Relaxed structures: amorphous B48N39C13 at 3.109 g/cm³

A learned potential made each cell by melting and quenching, and DFT then relaxed it at 0 K.

A cell of the glass, at a fixed density (B47C13N39), relaxed in r2SCAN+rVV10:
99
Lattice="8.6469 0 0 0 8.6469 0 0 0 8.6469" pbc="T T T"
N 3.956 3.524 0.108
C 8.419 8.483 0.146
B 8.506 4.88 0.198
N 0.793 6.114 0.251
B 3.581 2.026 0.427
N 6.464 2.913 0.352
B 0.717 2.127 0.494
N 3.468 7.867 0.461
B 6.121 1.47 0.663
B 6.172 6.193 0.729
B 0.096 7.206 0.865
C 8.361 0.978 1.046
N 0.528 3.672 0.96
N 7.19 5.127 1.1
N 4.695 5.784 1.063
N 2.219 2.132 1.199
N 4.692 1.334 1.281
B 4.097 4.447 1.419
B 4.515 8.424 1.394
B 1.839 3.541 1.488
B 6.494 3.816 1.615
N 5.885 7.631 1.597
B 1.759 5.96 1.722
C 7.255 1.049 1.904
N 2.64 4.665 1.951
B 2.511 7.524 1.956
B 8.367 4.505 2.152
N 4.989 3.655 2.338
B 4.968 6.637 2.368
C 8.451 6.827 2.356
N 1.55 8.623 2.366
C 6.664 8.396 2.547
B 2.082 1.355 2.592
B 4.69 2.098 2.623
N 3.888 7.708 2.641
N 0.553 5.677 2.651
C 7.437 3.568 2.98
C 7.237 2.013 3.091
C 7.595 7.462 3.222
N 3.451 1.333 3.362
N 1.029 2.159 3.406
B 5.864 4.337 3.443
B 2.867 4.906 3.44
B 0.567 8.264 3.424
C 5.83 1.744 3.578
C 5.589 5.893 3.587
N 5.823 0.301 3.764
B 8.502 1.323 3.809
B 4.201 8.541 3.816
B 4.211 5.566 4.243
B 1.12 3.218 4.299
N 2.167 4.181 4.381
B 6.824 6.588 4.369
B 7.6 4.084 4.638
B 3.089 1.739 4.692
N 1.103 7.608 4.759
N 6.117 3.792 4.882
B 5.35 2.38 4.957
N 7.855 5.61 4.977
B 0.671 0.386 5.108
B 0.601 6.277 5.097
N 3.818 7.92 5.196
B 6.541 0.322 5.275
N 3.905 2.696 5.259
N 0.135 3.35 5.436
N 8.019 0.955 5.491
N 2.03 1.098 5.528
B 3.129 3.923 5.535
N 4.134 5.053 5.578
N 6.341 7.466 5.664
B 2.421 8.183 5.697
N 5.634 1.297 5.929
B 5.356 4.407 5.925
B 4.838 7.345 6.005
B 8.158 2.205 6.406
N 0.984 5.723 6.365
B 0.806 4.205 6.545
B 8.049 5.754 6.564
N 2.205 3.532 6.832
B 2.177 1.964 6.886
C 7.093 7.05 6.902
B 5.067 1.065 7.164
N 5.866 4.021 7.157
C 1.889 7.896 7.188
B 7.193 3.295 7.448
N 4.861 6.819 7.408
N 8.206 4.449 7.47
N 0.878 1.688 7.628
B 1.668 6.369 7.573
B 0.823 0.203 7.724
N 3.505 1.312 7.68
B 2.992 4.253 7.846
C 6.077 6.609 7.828
B 7.187 8.361 7.88
N 2.872 5.601 7.993
B 2.978 8.592 8.009
N 6.099 0.579 8.099
B 5.325 3.536 8.293
B 3.886 6.469 8.577

A cell of the glass, at a fixed density (B49C13N39), relaxed in r2SCAN+rVV10:
101
Lattice="8.6981 0 0 0 8.6981 0 0 0 8.6981" pbc="T T T"
N 1.789 5.024 0.068
B 5.848 7.017 0.09
N 0.051 2.903 0.184
B 4.507 5.566 0.268
B 1.317 6.379 0.423
B 2.746 1.552 0.511
B 7.002 4.875 0.61
N 4.125 0.977 0.726
C 1.569 0.093 0.879
N 5.88 5.723 0.86
N 2.439 2.861 1.012
B 2.616 4.306 1.039
B 7.032 0.297 1.175
C 2.116 7.426 1.243
N 5.894 7.943 1.261
B 6.063 3.035 1.461
B 8.356 3.063 1.479
N 3.494 7.132 1.529
B 4.42 8.329 1.634
N 6.486 1.578 1.785
N 7.316 4.039 1.767
C 1.042 6.624 2.007
B 4.977 1.508 2.105
B 0.839 0.658 2.234
B 1.756 2.537 2.241
B 6.036 6.622 2.235
N 2.956 4.795 2.414
N 8.131 8.688 2.36
B 8.403 7.201 2.469
C 0.239 2.243 2.6
N 4.956 2.981 2.648
B 3.614 6.252 2.733
N 7.357 6.349 2.826
N 4.474 0.4 2.917
B 7.493 1.331 2.926
B 3.611 3.6 3.038
B 7.471 4.878 3.109
B 1.576 5.567 3.108
N 4.989 6.296 3.156
N 2.684 2.448 3.345
N 1.796 0.333 3.415
B 3.291 0.897 3.491
N 2.496 6.56 3.939
B 0.328 2.987 4.03
B 0.511 4.587 4.023
B 5.732 2.949 4.102
N 6.416 4.349 4.124
B 1.781 7.789 4.188
N 6.831 1.674 4.3
B 5.413 5.557 4.349
B 1.899 1.593 4.361
B 7.782 4.064 4.707
B 6.461 0.449 5.042
N 3.213 1.113 5.029
N 4.157 5.048 4.986
B 5.288 7.904 5.109
C 0.741 2.01 5.228
B 3.239 6.164 5.199
B 7.814 2.419 5.283
N 6.098 6.687 5.329
N 4.944 2.836 5.391
B 7.536 7.071 5.46
N 3.959 7.591 5.6
N 1.482 8.138 5.604
C 3.784 2.207 5.655
C 0.077 4.757 5.7
N 7.646 8.577 5.837
B 0.452 0.537 5.925
B 2.948 8.649 5.892
C 8.614 6.193 5.962
B 4.71 4.208 6.056
C 1.465 2.609 6.467
B 1.187 6.913 6.472
C 2.957 2.727 6.563
N 2.486 6.172 6.59
C 1.01 4.031 6.721
N 7.327 2.622 6.843
N 5.926 4.764 6.753
B 5.831 6.22 6.817
B 7.22 4.178 6.915
B 3.539 7.16 7.083
C 0.955 1.323 7.232
N 3.523 3.897 7.179
B 2.271 4.846 7.246
B 6.928 8.593 7.338
N 3.119 -0.001 7.43
N 5.671 0.808 7.406
B 8.072 6.383 7.529
B 6.103 2.181 7.585
N 6.783 7.125 7.665
N 4.61 6.607 7.865
B 4.395 0.617 8.024
B 8.41 1.851 7.982
N 0.588 7.131 8.014
C 2.021 0.742 8.131
N 7.884 4.982 8.132
B 0.467 4.153 8.202
B 4.451 3.957 8.353
N 7.805 0.461 8.508
B 0.425 8.456 8.581
N 5.548 3.08 8.694

A cell of the glass, at a fixed density (B47C13N39), relaxed in r2SCAN+rVV10:
99
Lattice="8.6469 0 0 0 8.6469 0 0 0 8.6469" pbc="T T T"
B 4.313 3.436 0.106
B 4.315 6.741 0.101
N 6.279 1.037 0.192
N 4.097 8.215 0.261
B 2.676 1.956 0.403
N 0.997 5.264 0.516
N 7.561 7.306 0.467
N 4.133 1.959 0.634
B 8.606 8.378 0.75
C 3.201 5.967 0.819
N 1.454 7.926 0.973
B 0.289 1.758 1.237
C 7.587 4.177 1.17
B 1.679 6.486 1.332
B 1.078 4.11 1.425
B 6.673 1.228 1.543
B 6.731 6.757 1.526
N 1.799 1.598 1.626
N 4.679 4.008 1.573
B 4.423 8.081 1.739
C 8.493 3.216 1.784
N 8.025 0.671 1.896
B 3.514 4.897 1.902
C 7.107 5.286 2.001
B 4.592 2.439 2.079
B 1.968 0.142 2.219
N 5.71 7.619 2.18
N 2.206 3.985 2.289
N 5.969 2.048 2.443
B 5.795 4.432 2.411
B 2.308 2.539 2.81
N 3.392 8.358 2.761
N 1.002 6.095 2.899
B 8.28 5.327 3.141
N 3.666 2.179 3.202
N 3.491 5.641 3.201
B 8.222 0.388 3.343
B 2.074 5.058 3.394
N 1.075 0.015 3.523
B 8.55 2.985 3.609
B 3.47 7.076 3.655
B 5.87 7.861 3.719
B 3.86 0.913 3.92
B 6.121 1.967 3.944
N 5.582 4.515 3.859
C 7.415 7.826 4.035
N 1.373 2.406 4.072
B 1.105 7.202 4.085
N 7.674 1.754 4.151
N 8.075 4.315 4.178
B 4.551 5.494 4.278
N 5.385 0.666 4.376
N 4.837 7.025 4.373
B 1.491 0.955 4.67
C 5.617 3.281 4.806
N 1.955 4.626 4.776
N 2.45 6.982 4.785
C 8.315 7.071 4.842
B 6.72 4.403 4.862
B 2.121 3.301 4.97
N 2.903 0.68 5.226
B 7.957 1.672 5.562
B 2.606 5.633 5.617
N 4.151 5.205 5.731
B 5.238 0.235 5.822
C 4.679 7.5 5.782
B 3.014 7.863 5.841
N 0.457 0.79 5.905
B 8.007 5.957 5.893
B 4.448 3.738 6.014
B 8.256 8.19 6.019
N 3.055 2.962 6.093
N 6.627 5.414 6.092
B 5.164 6.179 6.394
B 3.304 1.486 6.469
N 7.206 2.187 6.733
N 4.818 1.229 6.864
B 5.729 2.452 6.908
N 7.18 8.299 6.947
C 0.433 5.782 6.961
C 1.935 6.013 7.017
N 0.821 2.911 7.121
N 2.286 7.471 7.128
B 2.192 3.354 7.222
B 0.963 1.36 7.321
B 8.128 3.208 7.394
C 5.195 3.69 7.503
B 6.228 4.845 7.561
B 7.311 0.929 7.845
N 2.387 1.104 7.769
N 5.55 6.314 7.967
B 6.746 7.305 7.965
C 0.022 5.298 8.16
C 7.549 4.354 8.348
B 2.482 8.27 8.335
N 0.034 0.994 8.45
B 2.359 5.197 8.392
B 4.872 0.905 8.481
N 2.772 3.617 8.477

A cell of the glass, at a fixed density (B49C13N39), relaxed in r2SCAN+rVV10:
101
Lattice="8.6981 0 0 0 8.6981 0 0 0 8.6981" pbc="T T T"
C 0.754 1.056 0.165
N 5.357 2.702 0.375
B 8.405 7.402 0.445
C 8.387 0.228 0.473
B 6.367 5.685 0.539
N 4.926 7.873 0.653
N 7.198 0.828 0.975
B 7.936 3.811 1.048
B 3.495 4.799 0.978
N 0.239 4.862 1.024
N 2.193 2.888 1.144
C 2.93 6.164 1.113
N 7.105 6.922 1.124
B 6.238 8.275 1.284
B 4.294 6.823 1.372
B 1.063 2.027 1.454
N 6.623 4.594 1.521
B 5.552 3.475 1.719
N 8.531 2.762 2.102
N 4.19 4.105 2.142
B 3.129 3.019 2.306
B 0.656 5.387 2.256
N 3.836 1.623 2.411
B 7.512 1.701 2.398
B 6.583 6.039 2.396
B 2.075 6.073 2.437
B 2.9 0.61 2.63
B 5.186 1.3 2.612
C 5.101 6.331 2.614
N 6.163 2.364 2.694
N 5.791 8.645 2.738
N 1.519 1.104 2.769
B 4.726 7.715 3.001
N 3.375 8.074 3.03
B 0.597 0.038 3.132
B 4.315 5.24 3.331
C 1.045 7.331 3.316
B 0.43 3.488 3.383
N 2.093 3.385 3.471
N 0.02 4.91 3.511
N 8.002 0.658 3.553
N 2.85 5.664 3.715
B 7.322 5.192 3.816
B 2.535 7.26 3.894
B 6.843 8.377 3.892
B 1.703 2.099 4.092
B 6.021 2.845 4.144
C 7.308 6.79 4.178
N 6.341 4.313 4.266
B 0.163 6.584 4.283
B 2.578 4.4 4.408
N 4.616 2.741 4.56
B 3.95 1.529 4.732
N 0.25 2.742 4.723
C 5.087 4.979 4.714
N 4.71 0.385 4.969
B 8.171 1.449 4.959
N 2.53 1.537 5.099
C 6.114 0.373 5.155
N 6.693 1.81 5.192
N 2.809 7.64 5.316
B 4.501 3.826 5.519
N 5.269 6.134 5.606
B 6.733 6.38 5.685
B 4.091 8.046 5.698
B 8.66 3.632 5.93
N 2.968 3.925 5.853
N 0.692 6.649 5.872
N 0.083 0.651 6.239
B 2.757 2.418 6.181
B 2.163 6.814 6.161
N 7.552 5.017 6.279
B 8.511 7.889 6.37
B 6.088 2.21 6.453
B 0.18 5.426 6.505
N 5.473 3.489 6.71
N 7.222 7.457 6.696
B 6.168 8.503 6.674
B 4.68 6.295 6.991
N 4.776 7.826 7.037
B 2.629 4.656 7.173
N 2.96 6.116 7.182
B 0.376 1.528 7.332
C 0.103 3.064 7.331
B 6.693 4.328 7.301
C 1.016 4.358 7.302
N 5.992 1.185 7.442
C 3.033 1.837 7.574
B 4.541 1.33 8.067
B 4.961 3.819 8.088
N 5.632 5.353 8.06
B 2.134 0.704 8.179
C 7.585 3.254 8.252
N 3.528 4.12 8.345
C 4.239 8.481 8.298
N 2.836 8.253 8.421
B 0.654 5.344 8.513
N 0.796 6.778 8.492
B 6.645 2 8.619
B 2.834 2.882 8.625
B 2.342 6.871 8.557
